Relaxed surfaces of ScLa3Ni4 (Pmm2)

Miller indices refer to the conventional cell with roughly a = 3.7 Å, b = 4.3 Å, c = 10.6 Å. A slab's termination, or an adsorbate's site, needn't be the most stable one. Unless it was free, the lattice is the bulk crystal's, which may come from another functional.

A (001) slab (3 La, 4 Ni and 1 Sc atoms), relaxed in r2SCAN with the first 4 atoms held:
8
Lattice="3.7263 0 0 0 4.301 0 0 0 23.4959" pbc="T T F"
Ni 1.863 2.15 10.005
Sc 0 0 10.525
La 1.863 2.15 12.681
Ni 0 0 13.405
La 0 2.15 7.839
Ni 1.863 0 8.712
Ni 0 2.15 14.879
La 1.863 0 15.696

A (111) slab (12 La, 16 Ni and 4 Sc atoms), relaxed in r2SCAN with the first 16 atoms held:
32
Lattice="5.6907 0 0 2.44 10.9277 0 0 0 24.8703" pbc="T T F"
Ni 4.876 4.546 10.541
Ni 6.096 10.255 10.607
La 2.031 5.17 10.708
Sc 3.251 10.758 10.741
La 3.656 1.913 11.296
La 4.876 7.781 11.404
Ni 0.811 2.613 11.483
Ni 2.031 8.546 11.608
Ni 2.436 3.82 13.262
Ni 3.656 9.53 13.328
La 5.281 4.444 13.429
Sc 6.501 10.032 13.462
La 1.216 1.187 14.017
La 2.436 7.056 14.125
Ni 4.061 1.887 14.204
Ni 5.281 7.82 14.329
La 4.411 5.86 8.007
Ni 1.625 5.351 8.14
Sc 3.072 0.5 8.29
Ni 0.144 0.004 8.356
La 6.03 2.665 8.463
La 7.302 8.452 8.605
Ni 3.219 3.324 8.797
Ni 4.395 9.205 8.962
Ni 5.606 3.031 15.899
Ni 7.014 8.925 15.875
Sc 4.13 9.447 15.961
La 2.794 3.757 16.175
Ni 1.604 1.152 16.634
Ni 2.897 7.072 16.659
La 4.523 0.448 16.878
La 5.683 6.472 16.869

A (112) slab (15 La, 20 Ni and 5 Sc atoms), relaxed in r2SCAN with the first 15 atoms held:
40
Lattice="5.6907 0 0 -0.8106 11.967 0 0 0 27.1799" pbc="T T F"
Ni 4.876 3.157 11.428
La 3.656 0.421 11.564
La 2.031 3.727 11.732
Ni 0.811 1.061 11.905
Ni 0.405 8.702 12.79
La 4.876 6.111 13.004
Sc 3.251 9.161 13.034
Ni 2.031 6.809 13.376
Ni 2.436 1.832 13.913
La 0.405 11.063 14.049
La 5.281 2.401 14.217
Ni 3.251 11.702 14.39
Ni 3.656 7.376 15.275
La 2.436 4.786 15.489
Sc 0.811 7.835 15.519
La 4.077 8.859 7.988
Sc 2.256 11.869 8.286
Ni 4.884 11.253 8.439
Ni 1.128 9.748 8.611
La 0.32 1.8 9.033
Ni 1.679 4.468 9.203
La 4.468 5.007 9.274
Ni 3.203 2.398 9.453
Ni 3.024 10.081 10.173
La 1.594 7.421 10.429
Sc -0.03 10.462 10.739
Ni 4.457 8.007 10.791
Ni -0.359 5.401 15.85
La 3.587 9.842 16.391
Ni 0.023 0.7 16.637
La 2.86 1.143 16.883
Ni 0.637 10.272 17.077
Ni 1.424 6.201 17.592
Sc 4.239 6.74 17.727
Ni 2.943 4.312 18.029
La -0.01 3.607 18.06
Ni 2.386 10.677 18.723
Ni 4.31 9.095 18.876
La 1.4 8.201 19.238
La -0.499 11.559 19.207

A (110) slab (12 La, 16 Ni and 4 Sc atoms), relaxed in r2SCAN with the first 16 atoms held:
32
Lattice="5.6907 0 0 0 10.5586 0 0 0 25.4972" pbc="T T F"
Ni 0.405 0.807 10.636
Sc 3.251 1.327 10.636
La 0.405 3.482 10.636
Ni 3.251 4.207 10.636
Ni 4.876 5.832 12.044
La 2.031 6.478 12.044
La 4.876 9.18 12.044
Ni 2.031 9.971 12.044
Ni 3.656 0.807 13.453
Sc 0.811 1.327 13.453
La 3.656 3.482 13.453
Ni 0.811 4.207 13.453
Ni 2.436 5.832 14.861
La 5.281 6.478 14.861
La 2.436 9.18 14.861
Ni 5.281 9.971 14.861
La 2.554 3.568 7.713
Sc 5.337 1.344 8.09
Ni 5.436 3.987 8.119
Ni 2.42 0.961 8.31
La 1.61 9.152 9.104
La 4.486 6.434 9.175
Ni 1.635 5.712 9.281
Ni 4.344 9.937 9.33
Sc 4.115 1.392 16.044
Ni 1.323 0.858 16.066
Ni 4.055 4.3 16.245
La 1.223 3.501 16.472
Ni 2.937 9.814 17.298
Ni 0.018 6.184 17.398
La 2.926 6.589 17.644
La 0.057 9.303 17.673

A (133) slab (27 La, 36 Ni and 9 Sc atoms), relaxed in r2SCAN with the first 24 atoms held:
72
Lattice="11.401 0 0 1.6225 11.8674 0 0 0 26.1303" pbc="T T F"
La 2.414 11.176 11.572
La 7.691 5.189 11.721
Ni 2.274 5.151 11.83
Ni 4.59 9.124 11.782
Ni 9.714 3.158 11.872
La 4.376 3.108 12.011
Ni 9.234 11.023 12.002
Sc 11.007 9.026 12.057
La 0.791 2.819 12.823
Ni 2.967 0.766 13.032
La 7.691 8.7 12.972
Ni 9.714 6.668 13.123
Ni 2.274 8.661 13.08
Sc 9.385 0.668 13.307
Ni 7.612 2.666 13.253
La 4.376 6.618 13.262
La 12.192 6.329 14.074
La 6.068 0.342 14.222
Ni 0.651 0.304 14.331
Ni 2.967 4.276 14.283
Ni 9.714 10.178 14.373
Ni 7.612 6.176 14.503
La 4.376 10.128 14.513
Sc 9.385 4.178 14.558
La 3.092 0.42 7.859
La 6.762 3.788 8.027
La 10.16 6.661 7.964
Ni 6.586 1.185 8.295
Ni 9 0.641 8.464
Ni 11.13 4.452 8.507
Ni 4.825 5.908 8.498
Sc 12.676 10.656 8.452
La 2.542 4.076 9.007
La 9.257 10.252 9.078
Ni 4.582 1.897 9.302
La 6.038 7.866 9.352
Ni 3.893 10.188 9.389
Ni 11.388 8.684 9.525
Sc 10.904 2.042 9.633
Ni 9.107 4.136 9.589
La 2.452 7.7 10.141
Ni 2.211 1.577 10.284
Ni 11.34 11.312 10.548
La 7.644 1.641 10.65
Ni 9.377 7.52 10.593
Ni 4.638 5.441 10.71
Sc 11.047 5.484 10.923
La 6.007 11.427 10.921
La 5.967 3.928 15.227
La 12.261 9.856 15.185
Ni 11.921 3.979 15.608
Ni 8.153 1.647 15.681
Sc 9.393 7.789 15.709
Ni 7.382 9.774 15.701
La 2.754 1.847 15.825
Ni 3.14 7.774 15.772
La 10.67 1.529 16.721
Ni 8.243 5.199 16.66
Ni 3.118 11.301 16.68
Ni 5.965 1.07 16.842
Ni 12.256 7.305 16.753
La 6.204 7.383 16.88
Sc 9.43 10.984 16.891
La 2.872 5.255 17.129
Ni 4.916 3.05 17.474
Ni 10.67 8.732 17.662
Sc 7.438 2.96 17.85
Ni 1.117 3.304 17.783
Ni 8.307 8.869 17.797
La 10.532 5.425 17.961
La 6.116 11.069 17.961
La 2.268 9.165 18.167

A (113) slab (15 La, 20 Ni and 5 Sc atoms), relaxed in r2SCAN with the first 16 atoms held:
40
Lattice="5.6907 0 0 1.6294 13.5229 0 0 0 27.1452" pbc="T T F"
La 6.096 9.203 11.956
La 2.436 2.769 12.218
Ni 1.625 11.918 12.325
Ni 3.251 9.769 12.409
Ni 3.656 5.355 12.484
Ni 5.281 3.386 12.712
La 4.471 12.422 12.728
Sc 0.811 5.761 12.808
La 3.656 7.444 14.155
La 5.687 1.009 14.417
Ni 4.876 10.158 14.524
Ni 6.501 8.01 14.608
Ni 1.216 3.595 14.683
Ni 2.841 1.627 14.911
La 2.031 10.662 14.927
Sc 4.061 4.001 15.007
La 1.708 6.352 7.844
Ni 4.375 7.113 8.561
Ni 2.461 8.677 8.648
Sc 5.51 9.299 8.614
La 2.754 11.027 9.713
La 4.838 4.631 10.023
Ni 6.286 7.265 10.129
Ni 5.649 11.555 10.247
Ni 2.513 0.114 10.401
La 5.298 0.616 10.543
Ni 2.021 5.285 10.585
Sc 3.25 7.55 10.795
La 1.115 5.691 16.208
Ni 2.41 8.169 16.657
La 4.866 12.933 16.713
Ni 0.499 0.054 16.791
Ni 4.644 2.01 16.775
Ni 3.89 6.087 16.911
Sc 1.764 2.488 17.03
La 5.244 8.822 17.169
Ni 1.786 4.599 18.626
Ni 5.6 6.287 18.633
La 4.598 3.698 18.744
La 2.679 6.979 19.25

A (211) slab (21 La, 28 Ni and 7 Sc atoms), relaxed in r2SCAN with the first 20 atoms held:
56
Lattice="9.3744 0 0 -3.9466 10.6961 0 0 0 27.2714" pbc="T T F"
La 4.936 2.317 11.731
Ni 2.962 7.363 11.779
Ni 0.249 0.16 12.08
La -1.725 5.122 12.142
La 5.676 8.215 12.507
Ni 7.65 1.673 12.701
Ni 0.989 5.895 12.883
Sc -0.984 10.479 13.007
La 0.989 2.59 13.418
Ni -0.984 7.636 13.467
Ni 5.676 0.433 13.767
La 3.703 5.395 13.83
La 1.73 8.488 14.195
Ni 3.703 1.946 14.388
Ni 6.417 6.169 14.571
Sc 8.39 0.057 14.694
La 6.417 2.864 15.106
Ni 4.444 7.909 15.155
Ni 1.73 0.707 15.455
La -0.244 5.668 15.518
La 3.263 2.227 8.308
La 6.976 5.046 8.283
Ni 2.002 5.038 8.473
Sc 6.19 0.112 8.574
Ni 4.42 4.487 9.073
La 4.159 7.471 9.145
Ni 5.912 2.489 9.157
Ni -0.218 5.167 9.506
Ni 4.52 10.11 9.583
La -0.579 2.056 9.942
Sc -2.283 9.835 9.861
Ni -2.384 7.118 10.126
Ni 4.242 0.032 10.273
La 0.4 7.821 10.525
La 2.239 4.581 10.802
Ni 2.206 1.382 10.937
Ni 5.075 5.703 11.073
Sc 2.93 10.148 11.555
La -2.196 8.696 15.814
Ni -0.302 2.397 16.102
Sc 4.378 0.242 16.305
Ni 2.51 6.508 16.457
La 2.6 3.288 16.585
Ni 7.057 0.871 16.855
Ni 0.502 8.208 17.097
La 5.219 6 17.306
Sc 0.366 0.517 17.667
Ni 5.14 2.353 17.669
La 3.094 9.05 17.699
Ni -1.441 6.806 17.969
Ni 2.851 1.267 18.237
Ni 6.038 8.57 18.262
Ni 0.725 2.99 18.401
La 7.499 3.141 18.614
La 0.934 5.83 18.812
La -0.966 9.508 19.201

A (121) slab (18 La, 24 Ni and 6 Sc atoms), relaxed in r2SCAN with the first 20 atoms held:
48
Lattice="8.6047 0 0 3.2274 10.7216 0 0 0 26.4475" pbc="T T F"
Ni 7.527 3.172 11.206
Ni 9.141 9.011 11.29
Ni 3.225 4.773 11.489
Ni 4.838 10.383 11.533
La 1.611 2.297 11.997
La 3.225 8.07 12.07
Sc 4.3 0.012 12.54
La 5.913 5.247 12.518
Ni 4.3 2.849 13.04
Ni 5.913 8.687 13.125
Ni 8.602 4.449 13.323
Ni 10.216 10.06 13.367
La 6.988 1.973 13.832
La 8.602 7.746 13.904
La 2.686 4.923 14.352
Sc 4.3 10.41 14.374
Ni 1.072 2.525 14.875
Ni 2.686 8.364 14.959
Ni 5.375 4.125 15.157
Ni 6.988 9.736 15.201
La 8.191 3.204 8.333
Ni 9.836 5.661 8.31
Ni 8.134 0.408 8.39
La 9.73 8.858 8.435
La 3.788 5.956 8.803
Sc 2.01 0.667 9.059
Ni 2.111 3.52 9.412
Ni 3.682 9.201 9.543
Ni 6.414 5.024 9.824
Ni 7.749 10.61 9.945
La 4.812 2.59 10.077
La 6.396 8.33 10.213
Sc 7.539 0.386 10.796
La 9.176 5.698 10.766
La 3.715 1.655 15.616
La 5.367 7.282 15.693
Sc 9.713 10.147 16.058
La 8.122 4.592 16.211
Ni 6.44 2.257 16.575
Ni 8.199 8.045 16.617
Ni 3.881 9.46 16.853
Ni 2.126 3.77 16.952
La 0.438 1.245 17.668
La 10.71 7.18 17.65
Sc 6.485 9.738 17.765
La 4.645 4.198 17.975
Ni 3.079 1.725 18.12
Ni 4.718 7.555 18.129

A (010) slab (9 La, 12 Ni and 3 Sc atoms), relaxed in r2SCAN with the first 8 atoms held:
24
Lattice="3.7263 0 0 0 10.5586 0 0 0 26.3925" pbc="T T F"
Ni 1.863 0.587 12.121
La 1.863 4.081 12.121
Ni 0 6.352 12.121
Sc 0 9.232 12.121
La 0 1.378 14.271
Ni 0 4.727 14.271
La 1.863 7.076 14.271
Ni 1.863 9.752 14.271
La 1.863 4.265 7.756
Ni 1.863 0.63 8.08
Ni 0 6.437 8.081
Sc 0 9.298 8.089
La 0 1.548 9.945
Ni 0 4.624 9.856
La 1.863 7.029 10.028
Ni 1.863 9.773 10.025
Ni 1.863 0.741 16.416
La 1.863 3.962 16.401
Sc 0 9.182 16.382
Ni 0 6.401 16.49
Ni 1.863 9.706 18.205
Ni 0 4.652 18.262
La 0 1.279 18.55
La 1.863 6.901 18.582

A (102) slab (12 La, 16 Ni and 4 Sc atoms), relaxed in r2SCAN with the first 12 atoms held:
32
Lattice="4.301 0 0 0 12.9238 0 0 0 27.5383" pbc="T T F"
Ni 2.15 10.36 12.087
La 0 4.218 12.313
La 2.15 7.5 12.349
Ni 0 1.288 12.525
Ni 2.15 2.616 13.462
La 2.15 12.546 13.63
Sc 0 9.71 13.909
Ni 0 7.072 14.327
Ni 2.15 8.211 15.131
La 0 2.069 15.357
La 2.15 5.351 15.393
Ni 0 12.063 15.57
Sc 0 0.956 8.173
Ni 0 11.471 8.625
La 0 5.947 9.063
Ni 2.15 12.535 9.091
La 2.15 9.655 9.257
Ni 0 3.401 9.632
Ni 2.15 4.841 10.353
La 2.15 1.828 10.626
Sc 0 11.856 10.996
Ni 0 9.267 11.263
La 2.15 10.426 16.624
Ni 2.15 0.615 16.726
Sc 0 7.666 16.91
Ni 0 4.861 17.312
Ni 2.15 6.358 17.795
La 2.15 3.554 18.47
La 0 12.815 18.482
Ni 0 9.768 18.63
Ni 2.15 10.888 19.198
La 2.15 8.173 19.655

A (130) slab (24 La, 32 Ni and 8 Sc atoms), relaxed in r2SCAN with the first 24 atoms held:
64
Lattice="10.5586 0 0 0 11.9778 0 0 0 25.6754" pbc="T T F"
Sc 1.327 1.933 11.165
Ni 4.207 1.933 11.165
Ni 0.807 7.922 11.165
La 3.482 7.922 11.165
La 6.478 3.672 11.834
Ni 9.971 3.672 11.834
Ni 5.832 9.661 11.834
La 9.18 9.661 11.834
Sc 1.327 5.411 12.503
Ni 4.207 5.411 12.503
Ni 0.807 11.4 12.503
La 3.482 11.4 12.503
Ni 5.832 1.161 13.172
La 9.18 1.161 13.172
La 6.478 7.15 13.172
Ni 9.971 7.15 13.172
Ni 0.807 2.9 13.841
La 3.482 2.9 13.841
Sc 1.327 8.889 13.841
Ni 4.207 8.889 13.841
Ni 5.832 4.639 14.51
La 9.18 4.639 14.51
La 6.478 10.628 14.51
Ni 9.971 10.628 14.51
La 6.328 5.148 7.943
La 9.386 11.208 7.871
Ni 7.178 1.193 8.226
Ni 8.607 7.171 8.227
La 3.84 0.722 8.446
Ni 4.061 6.838 8.71
Sc 1.078 7.104 8.678
Ni 0.991 0.854 8.819
La 9.435 2.742 8.939
La 6.317 8.662 8.969
Ni 5.783 2.76 9.271
Ni 9.885 8.869 9.259
La 3.291 4.382 9.738
Ni 4.223 10.436 9.969
Sc 1.401 10.484 9.955
Ni 0.706 4.842 10.071
Ni 5.69 6.119 10.446
Ni 9.957 0.165 10.521
La 6.663 0.182 10.597
La 8.956 6.21 10.599
Sc 1.438 0.319 15.088
La 3.437 6.444 15.096
Ni 4.173 0.381 15.242
Ni 0.725 6.546 15.196
Ni 5.845 8.153 15.717
Ni 9.992 1.991 15.772
La 9.04 8.136 15.829
La 6.751 2.106 15.871
Ni 0.861 9.383 16.325
Ni 4.55 3.897 16.423
Sc 1.159 3.974 16.494
La 3.54 9.837 16.674
Ni 9.599 5.654 16.917
Ni 5.865 11.748 16.871
La 6.277 5.875 17.231
La 9.457 11.566 17.202
Ni 1.104 1.43 17.347
Ni 3.067 5.317 17.502
Sc 1.09 7.026 17.683
La 3.63 1.717 17.753
